Relaxed structures: RhPoBr

Sheets with different numbers of (100) layers were taken from layered RhPoBr, stacked as in the bulk. Indices refer to the conventional cell of the ordered crystal (C2/m). On the hexagonal axes of the simpler crystal in which Br and Po aren't told apart, (100) is of the type {0001}. Each sheet stands free in vacuum, and its atoms and in-plane lattice relaxed.

RhPoBr (C2/m), relaxed in rVV10 (our DFT code):
{"group": "C2/m", "cell": {"a": 13.471, "b": 3.914, "c": 7.05, "beta": 120.59}, "sites": [["Br", "4i", 0.1237, 0.5, 0.9509], ["Po", "4i", 0.1289, 0, 0.4594], ["Rh", "4i", 0.2498, 0, 0.2466]]}

RhPoBr (C2/m), relaxed in r2SCAN+D3(BJ) (our DFT code):
{"group": "C2/m", "cell": {"a": 13.538, "b": 3.812, "c": 6.891, "beta": 119.2}, "sites": [["Br", "4i", 0.1271, 0.5, 0.9561], ["Po", "4i", 0.1329, 0, 0.4642], ["Rh", "4i", 0.25, 0, 0.246]]}

RhPoBr (C2/m), relaxed in BEEF-vdW (VASP):
{"group": "C2/m", "cell": {"a": 14.3, "b": 3.892, "c": 7.032, "beta": 119.24}, "sites": [["Br", "4i", 0.1309, 0.5, 0.9548], ["Po", "4i", 0.1383, 0, 0.4654], ["Rh", "4i", 0.25, 0.5, 0.7524]]}

RhPoBr (C2/m), relaxed in optB88-vdW (CP2K):
{"group": "C2/m", "cell": {"a": 13.87, "b": 3.922, "c": 6.966, "beta": 119.84}, "sites": [["Br", "4i", 0.1281, 0.5, 0.9564], ["Po", "4i", 0.1299, 0, 0.4593], ["Rh", "4i", 0.2496, 0.5, 0.754]]}

A sheet of RhPoBr (C2/m), 1 layer, relaxed in HSE06+D3 (VASP):
6
Lattice="6.7919 0 0 0 3.7773 0 0 0 15.9287" pbc="T T F"
Br 1.125 1.889 6.503
Po 4.525 0 6.575
Rh 0 0 7.956
Rh 3.301 1.889 7.973
Br 2.175 0 9.425
Po 5.567 1.889 9.353

A sheet of RhPoBr (C2/m), 1 layer, relaxed in rVV10 (our DFT code):
6
Lattice="6.9298 0 0 0 3.8694 0 0 0 15.9287" pbc="T T F"
Po 4.617 0 6.532
Br 1.15 1.935 6.464
Rh 6.912 0 7.971
Rh 3.385 1.935 7.957
Po 5.68 1.935 9.397
Br 2.217 0 9.465

A sheet of RhPoBr (C2/m), 1 layer, relaxed in r2SCAN+D3(BJ) (our DFT code):
6
Lattice="6.8127 0 0 0 3.7916 0 0 0 15.9287" pbc="T T F"
Br 1.133 1.896 6.484
Po 4.539 0 6.56
Rh 6.798 0 7.971
Rh 3.325 1.896 7.957
Br 2.177 0 9.445
Po 5.584 1.896 9.368

A sheet of RhPoBr (C2/m), 1 layer, relaxed in BEEF-vdW (VASP):
6
Lattice="6.9632 0 0 0 3.8736 0 0 0 15.9287" pbc="T T F"
Br 1.159 1.937 6.461
Po 4.642 0 6.558
Rh 6.937 0 7.97
Rh 3.409 1.937 7.959
Po 5.705 1.937 9.37
Br 2.224 0 9.467

A sheet of RhPoBr (C2/m), 1 layer, relaxed in optB88-vdW (CP2K):
6
Lattice="6.8842 0 0 0 3.8903 0 0 0 15.9287" pbc="T T F"
Po 4.574 0 6.501
Br 1.13 1.945 6.476
Rh 6.872 0 7.971
Rh 3.357 1.945 7.958
Po 5.655 1.945 9.427
Br 2.215 0 9.453

A sheet of RhPoBr (C2/m), 2 layers, relaxed in HSE06+D3 (VASP):
12
Lattice="6.8169 0 0 0 3.7827 0 0 0 21.727" pbc="T T F"
Br 1.173 1.891 6.376
Po 4.585 0 6.45
Rh 0.039 0 7.83
Rh 3.357 1.891 7.845
Po 5.63 1.891 9.218
Br 2.219 0 9.272
Br 4.405 0 12.455
Po 0.995 1.891 12.508
Rh 6.586 0 13.897
Rh 3.268 1.891 13.882
Po 2.039 0 15.276
Br 5.452 1.891 15.351

A sheet of RhPoBr (C2/m), 2 layers, relaxed in rVV10 (our DFT code):
12
Lattice="6.9812 0 0 0 3.8905 0 0 0 21.727" pbc="T T F"
Br 1.167 1.945 6.424
Po 4.655 0 6.502
Rh 6.96 0 7.931
Rh 3.413 1.945 7.921
Po 5.729 1.945 9.346
Br 2.226 0 9.391
Br 4.558 0 12.336
Po 1.055 1.945 12.381
Rh 6.805 0 13.796
Rh 3.371 1.945 13.806
Po 2.129 0 15.225
Br 5.617 1.945 15.303

A sheet of RhPoBr (C2/m), 2 layers, relaxed in r2SCAN+D3(BJ) (our DFT code):
12
Lattice="6.848 0 0 0 3.8003 0 0 0 21.727" pbc="T T F"
Br 1.166 1.9 6.392
Po 4.586 0 6.48
Rh 0.001 0 7.879
Rh 3.364 1.9 7.873
Br 2.199 0 9.331
Po 5.631 1.9 9.271
Br 4.456 0 12.396
Po 1.024 1.9 12.456
Rh 6.654 0 13.848
Rh 3.291 1.9 13.854
Po 2.068 0 15.247
Br 5.489 1.9 15.335

A sheet of RhPoBr (C2/m), 2 layers, relaxed in BEEF-vdW (VASP):
12
Lattice="6.9871 0 0 0 3.8804 0 0 0 21.727" pbc="T T F"
Br 1.153 1.94 6.148
Po 4.643 0 6.249
Rh 3.406 1.94 7.648
Rh 6.941 0 7.657
Br 2.206 0 9.142
Po 5.709 1.94 9.055
Br 4.584 0 12.585
Po 1.081 1.94 12.672
Rh 6.835 0 14.07
Rh 3.384 1.94 14.079
Po 2.147 0 15.478
Br 5.637 1.94 15.579

A sheet of RhPoBr (C2/m), 2 layers, relaxed in optB88-vdW (CP2K):
12
Lattice="6.9223 0 0 0 3.9051 0 0 0 21.727" pbc="T T F"
Br 1.118 1.953 6.343
Po 4.577 0 6.378
Rh 6.882 0 7.84
Rh 3.353 1.953 7.83
Br 2.199 0 9.301
Po 5.663 1.953 9.287
Br 4.528 0 12.426
Po 1.064 1.953 12.44
Rh 6.767 0 13.887
Rh 3.374 1.953 13.897
Po 2.15 0 15.349
Br 5.609 1.953 15.384

A sheet of RhPoBr (C2/m), 3 layers, relaxed in HSE06+D3 (VASP):
18
Lattice="6.8281 0 0 0 3.7883 0 0 0 27.5252" pbc="T T F"
Br 1.188 1.894 6.283
Po 4.607 0 6.359
Rh 0.051 0 7.732
Rh 3.376 1.894 7.749
Po 5.652 1.894 9.118
Br 2.237 0 9.169
Br 4.455 0 12.325
Po 1.039 1.894 12.385
Rh 6.639 0 13.772
Rh 3.314 1.894 13.753
Po 2.085 0 15.14
Br 5.498 1.894 15.2
Po 4.301 0 18.407
Br 0.887 1.894 18.356
Rh 6.577 0 19.776
Rh 3.074 1.894 19.793
Br 1.937 0 21.242
Po 5.346 1.894 21.167

A sheet of RhPoBr (C2/m), 3 layers, relaxed in rVV10 (our DFT code):
18
Lattice="7.0042 0 0 0 3.8978 0 0 0 27.5252" pbc="T T F"
Br 1.175 1.949 6.42
Po 4.669 0 6.498
Rh 6.981 0 7.918
Rh 3.426 1.949 7.911
Po 5.747 1.949 9.329
Br 2.231 0 9.374
Br 4.583 0 12.287
Po 1.064 1.949 12.347
Rh 6.829 0 13.761
Rh 3.381 1.949 13.764
Po 2.142 0 15.178
Br 5.626 1.949 15.239
Po 4.463 0 18.196
Br 0.974 1.949 18.151
Rh 6.783 0 19.614
Rh 3.229 1.949 19.607
Po 5.54 1.949 21.027
Br 2.031 0 21.105

A sheet of RhPoBr (C2/m), 3 layers, relaxed in r2SCAN+D3(BJ) (our DFT code):
18
Lattice="6.8592 0 0 0 3.8051 0 0 0 27.5252" pbc="T T F"
Br 1.183 1.903 6.33
Po 4.606 0 6.417
Rh 0.013 0 7.813
Rh 3.384 1.903 7.809
Po 5.656 1.903 9.201
Br 2.214 0 9.26
Br 4.487 0 12.302
Po 1.045 1.903 12.372
Rh 6.683 0 13.761
Rh 3.315 1.903 13.764
Po 2.094 0 15.153
Br 5.511 1.903 15.224
Po 4.342 0 18.324
Br 0.925 1.903 18.265
Rh 6.615 0 19.717
Rh 3.126 1.903 19.712
Po 5.392 1.903 21.108
Br 1.956 0 21.195

A sheet of RhPoBr (C2/m), 3 layers, relaxed in BEEF-vdW (VASP):
18
Lattice="6.9989 0 0 0 3.8821 0 0 0 27.5252" pbc="T T F"
Br 1.143 1.941 5.867
Po 4.639 0 5.968
Rh 6.939 0 7.373
Rh 3.4 1.941 7.364
Po 5.705 1.941 8.77
Br 2.196 0 8.856
Br 4.583 0 12.266
Po 1.068 1.941 12.362
Rh 6.83 0 13.76
Rh 3.371 1.941 13.765
Po 2.135 0 15.163
Br 5.619 1.941 15.259
Br 1.007 1.941 18.669
Po 4.497 0 18.756
Rh 6.802 0 20.161
Rh 3.263 1.941 20.152
Po 5.563 1.941 21.557
Br 2.06 0 21.658

A sheet of RhPoBr (C2/m), 3 layers, relaxed in optB88-vdW (CP2K):
18
Lattice="6.9389 0 0 0 3.9105 0 0 0 27.5252" pbc="T T F"
Br 1.11 1.955 6.242
Po 4.577 0 6.274
Rh 6.885 0 7.731
Rh 3.35 1.955 7.721
Br 2.189 0 9.188
Po 5.664 1.955 9.176
Br 4.519 0 12.288
Po 1.046 1.955 12.312
Rh 6.758 0 13.757
Rh 3.356 1.955 13.769
Po 2.13 0 15.213
Br 5.595 1.955 15.237
Po 4.45 0 18.349
Br 0.986 1.955 18.337
Rh 6.764 0 19.804
Rh 3.23 1.955 19.794
Br 2.066 0 21.284
Po 5.538 1.955 21.251
